Relaxed structures from a DFT study of the aqueous equilibrium [In(H2O)6]³⁺ + CHN4⁻ ⇌ [In(CHN4)(H2O)5]²⁺ + H2O; ligand, in any protonation state: tetrazolate

They can include metastable forms and fragments. Learned potentials proposed many of the starting structures.

A dissolved species (1 C, 11 H, 1 In, 4 N and 5 O atoms, charge +2, singlet), relaxed in B3LYP-D4 in a continuum of water:
22
pbc="F F F"
In 0.148 -0.443 0.599
C -1.031 -0.142 -2.459
N -0.467 0.422 -1.403
N -0.284 1.73 -1.688
N -0.713 1.981 -2.868
N -1.181 0.829 -3.362
H -1.32 -1.184 -2.58
O 0.908 -0.709 2.699
O -1.848 0.175 1.444
O -0.374 -2.357 0.103
O 0.635 1.71 1.027
O 2.285 -0.551 -0.099
H -1.581 0.777 -4.304
H 1.407 -1.534 2.834
H 0.201 -0.717 3.369
H -2.367 -0.563 1.808
H -1.815 0.851 2.143
H -0.249 -2.942 0.866
H 1.541 1.864 1.349
H 0.532 2.264 0.227
H 2.655 -1.451 -0.112
H 2.915 -0.01 0.409

A dissolved species (1 C, 13 H, 1 In, 4 N and 6 O atoms, charge +2, singlet), relaxed in B3LYP-D4 in a continuum of water:
25
pbc="F F F"
In -0.426 -0.518 0.541
C 0.855 0.811 -2.134
N 0.7 0.84 -0.819
N 1.372 1.915 -0.35
N 1.926 2.535 -1.323
N 1.615 1.862 -2.438
H 0.452 0.083 -2.834
O -1.927 1.315 0.825
O -2.062 -0.563 -1.115
O -1.566 -1.654 1.797
O 1.618 -1.424 1.231
O 0.153 -2.143 -1.049
O 0.578 0.869 2.2
H 1.949 2.171 -3.357
H -2.47 1.198 1.622
H -1.487 2.174 0.942
H -2.441 -1.437 -1.307
H -2.81 0.004 -0.864
H -0.995 -2.066 2.464
H 1.613 -2.387 1.367
H 1.868 -1.037 2.087
H 1.027 -2.554 -0.953
H -0.478 -2.88 -1.097
H -0.081 1.26 2.797
H 1.018 1.626 1.767

A dissolved species (1 C, 11 H, 1 In, 4 N and 5 O atoms, charge +2, singlet), relaxed in B3LYP-D4 in a continuum of water:
22
pbc="F F F"
In -0.976 0.271 -0.183
C 2.057 -0.361 0.903
N 1.209 -0.258 -0.11
N 1.889 -0.541 -1.243
N 3.108 -0.81 -0.96
N 3.23 -0.703 0.369
H 1.852 -0.201 1.959
O -0.252 2.409 -0.238
O -1.324 -1.955 0.039
O -2.946 0.738 -0.46
O -0.84 0.336 2.065
O -0.64 0.17 -2.41
H 4.125 -0.875 0.836
H 0.379 2.661 0.46
H -0.977 3.056 -0.186
H -0.711 -2.542 -0.437
H -2.218 -2.229 -0.233
H -3.405 0.705 0.393
H -1.259 1.119 2.464
H -1.237 -0.433 2.51
H -1.298 -0.359 -2.893
H 0.234 -0.196 -2.646

A dissolved species (1 C, 11 H, 1 In, 4 N and 5 O atoms, charge +2, singlet), relaxed in B3LYP-D4 in a continuum of water:
22
pbc="F F F"
In -0.087 0.734 -0.281
C 0.562 -2.406 -1.054
N 0.205 -1.512 -0.145
N 0.024 -2.168 1.021
N 0.255 -3.417 0.859
N 0.592 -3.582 -0.426
H 0.788 -2.23 -2.104
O -0.523 2.908 0.088
O 1.983 1.039 0.563
O 0.46 0.839 -2.249
O -0.68 0.468 1.87
O -2.287 0.417 -0.606
H 0.825 -4.508 -0.8
H -1.157 3.088 0.805
H 0.268 3.436 0.294
H 2.024 1.521 1.408
H 2.59 1.502 -0.039
H 0.381 1.751 -2.568
H -0.543 -0.455 2.163
H -0.184 1.027 2.494
H -2.86 0.718 0.121
H -2.637 0.832 -1.413

A dissolved species (1 C, 11 H, 1 In, 4 N and 5 O atoms, charge +2, singlet), relaxed in B3LYP-D4 in a continuum of water:
22
pbc="F F F"
In -0.008 -0.354 0.326
C -0.02 1.066 -2.608
N 0.213 1.077 -1.288
N 0.704 2.295 -0.997
N 0.761 2.981 -2.095
N 0.314 2.242 -3.127
H -0.422 0.215 -3.155
O -0.095 -1.633 2.121
O -2.134 0.156 0.724
O 0.837 1.274 1.602
O 2.008 -1.233 0.03
O -0.763 -2.014 -0.913
H -0.171 -1.158 2.968
H -0.813 -2.29 2.114
H -2.386 1.073 0.513
H -2.429 -0.002 1.639
H 0.948 2.045 0.997
H 0.265 1.575 2.33
H 2.652 -0.645 -0.403
H 2.44 -1.555 0.842
H -0.223 -2.825 -0.898
H -1.677 -2.29 -0.723

A dissolved species (1 C, 13 H, 1 In, 4 N and 6 O atoms, charge +2, singlet), relaxed in B3LYP-D4 in a continuum of water:
25
pbc="F F F"
In -0.204 0.304 -0.166
C 1.932 -2.047 0.453
N 0.877 -1.301 0.811
N 0.49 -1.743 2.02
N 1.28 -2.709 2.371
N 2.198 -2.929 1.411
H 2.476 -1.935 -0.482
O -2.058 -1.017 -0.623
O 0.059 -0.651 -2.226
O -1.391 0.274 1.859
O 0.496 2.025 1.175
O -1.462 1.849 -1.088
O 1.812 1.025 -1.043
H -2.11 -1.804 -0.054
H -2.903 -0.552 -0.494
H 0.558 -0.156 -2.897
H -0.779 -0.913 -2.641
H -1.004 -0.499 2.332
H -2.34 0.086 1.772
H 0.783 2.838 0.725
H -0.179 2.288 1.823
H -1.602 1.737 -2.045
H -1.138 2.758 -0.961
H 1.741 1.777 -1.656
H 2.465 1.296 -0.375

A dissolved species (1 C, 11 H, 1 In, 4 N and 5 O atoms, charge +2, singlet), relaxed in B3LYP-D4 in a continuum of water:
22
pbc="F F F"
In 0.184 -0.753 -0.141
C -2.263 1.432 0.198
N -0.964 1.18 0.157
N -0.317 2.354 0.322
N -1.166 3.303 0.462
N -2.381 2.747 0.388
H -3.08 0.72 0.099
O 1.731 -2.349 -0.476
O 1.939 0.65 -0.08
O -1.484 -1.934 -0.198
O 0.295 -0.3 -2.342
O 0.515 -0.902 2.084
H 1.647 1.563 0.118
H -3.23 3.314 0.471
H 2.607 -2.023 -0.748
H 1.889 -2.915 0.3
H 2.605 0.427 0.594
H -1.239 -2.835 -0.459
H -0.078 -0.994 -2.913
H 1.187 -0.119 -2.687
H 1.444 -0.85 2.37
H 0.158 -1.715 2.481

A dissolved species (1 C, 13 H, 1 In, 4 N and 6 O atoms, charge +2, singlet), relaxed in B3LYP-D4 in a continuum of water:
25
pbc="F F F"
In 0.346 -0.165 -0.497
C -1.481 1.052 3.112
N -2.425 0.179 2.711
N -2.007 -0.289 1.55
N -0.859 0.289 1.27
N -0.489 1.136 2.227
H -1.521 1.616 4.042
O 1.708 -1.838 0.217
O 0.591 1.967 -1.267
O -0.942 -2.105 -0.429
O 1.356 -0.701 -2.376
O -1.412 0.288 -1.952
O 1.97 0.784 0.883
H 1.22 -2.634 0.49
H 2.256 -1.572 0.975
H 0.765 2.643 -0.59
H -0.211 2.255 -1.738
H -1.715 -1.908 0.138
H -1.306 -2.37 -1.29
H 1.591 0.051 -2.948
H 2.169 -1.224 -2.258
H -2.282 0.097 -1.561
H -1.372 -0.247 -2.764
H 1.477 1.268 1.58
H 2.574 1.426 0.475

A dissolved species with 12 outer waters (1 C, 35 H, 1 In, 4 N and 17 O atoms, charge +2, singlet), relaxed in B3LYP-D4 in a continuum of water:
58
pbc="F F F"
In 0.512 -0.557 -0.571
C 0.759 -0.426 -3.799
N 0.181 0.015 -2.673
N -0.634 1.015 -3.041
N -0.552 1.163 -4.329
N 0.315 0.273 -4.839
H 1.483 -1.238 -3.839
O 1.031 -0.819 1.549
O -1.625 -0.374 -0.186
O 1.174 1.542 -0.223
O 2.653 -1.01 -0.989
O 0.125 -2.717 -0.874
H 0.45 -0.31 2.177
H 1.108 -1.755 1.875
H -1.986 0.537 -0.369
H -1.951 -0.678 0.711
H 2.081 1.521 0.18
H 0.563 2.059 0.375
H 3.219 -0.365 -0.489
H 2.864 -1.92 -0.666
H 0.976 -3.211 -0.771
H -0.467 -3.069 -0.152
O -2.227 2.087 -0.972
H -1.713 1.882 -1.792
H -3.141 2.332 -1.252
O -4.767 2.762 -1.765
H -5.15 3.508 -1.277
H -5.408 2.042 -1.652
O -2.362 -1.246 2.196
H -1.837 -0.591 2.709
H -3.312 -1.119 2.437
O -1.276 -3.559 1.26
H -1.743 -2.782 1.659
H -1.916 -4.286 1.234
O -0.745 2.714 1.193
H -0.707 3.657 1.413
H -1.388 2.623 0.444
O 4.764 2.677 -1.612
H 3.871 2.818 -2.016
H 5.06 3.556 -1.331
O 2.607 -3.585 -0.147
H 3.136 -4.37 -0.351
H 2.305 -3.672 0.788
O -0.614 0.687 3.044
H -0.351 1.008 3.919
H -0.718 1.485 2.471
O 3.765 1.076 0.31
H 4.26 1.053 1.143
H 4.255 1.684 -0.306
O 1.259 -3.408 2.225
H 1.427 -3.692 3.136
H 0.327 -3.659 2.015
O -5.023 -0.965 2.76
H -5.253 -1.073 3.697
H -5.37 -0.09 2.525
O 2.204 2.758 -2.581
H 1.711 2.398 -1.814
H 1.792 3.615 -2.767

A dissolved species with 12 outer waters (1 C, 37 H, 1 In, 4 N and 18 O atoms, charge +2, singlet), relaxed in B3LYP-D4 in a continuum of water:
61
pbc="F F F"
In 0.657 0.029 -0.439
C 3.15 -2.024 -0.322
N 2.442 -1.044 0.265
N 2.875 -0.981 1.527
N 3.797 -1.879 1.694
N 3.998 -2.554 0.552
H 3.03 -2.329 -1.358
O -0.421 -2.021 -0.685
O 1.149 -0.93 -2.496
O -0.476 -0.298 1.579
O 1.188 1.825 0.902
O -1.238 0.948 -0.992
O 1.671 1.628 -1.745
H -0.151 -2.676 0.02
H -1.396 -1.903 -0.613
H 0.953 -0.349 -3.275
H 0.552 -1.695 -2.549
H -0.042 -0.908 2.236
H -1.343 -0.697 1.403
H 0.464 2.472 0.904
H 1.356 1.588 1.857
H -1.438 0.975 -1.98
H -1.311 1.901 -0.693
H 1.376 1.591 -2.684
H 1.521 2.56 -1.456
O -3.031 -1.143 -0.664
H -3.655 -1.211 0.075
H -2.605 -0.262 -0.582
O -1.412 3.544 -0.489
H -1.725 3.922 0.347
H -0.511 3.919 -0.647
O 1.943 0.945 3.308
H 2.31 0.18 2.796
H 1.216 0.565 3.826
O -2.879 3.659 -2.874
H -2.441 3.704 -1.993
H -3.826 3.764 -2.692
O -3.83 -0.83 -3.315
H -3.627 -1.051 -2.377
H -3.63 -1.636 -3.815
O -1.969 1.164 -3.509
H -2.673 0.47 -3.564
H -2.417 2.039 -3.394
O 0.612 1.045 -4.213
H 0.844 1.157 -5.146
H -0.372 1.125 -4.135
O 0.453 -3.705 1.185
H 0.445 -3.191 2.032
H -0.085 -4.493 1.352
O 0.489 -2.081 3.365
H -0.17 -2.272 4.073
H 1.381 -2.145 3.782
O 3.054 -2.436 4.39
H 3.363 -1.733 4.981
H 3.548 -2.295 3.551
O 1.161 4.257 -1.074
H 1.702 4.615 -0.351
H 1.276 4.879 -1.81
O -1.375 -2.617 5.321
H -1.879 -1.831 5.589
H -2.05 -3.247 5.023
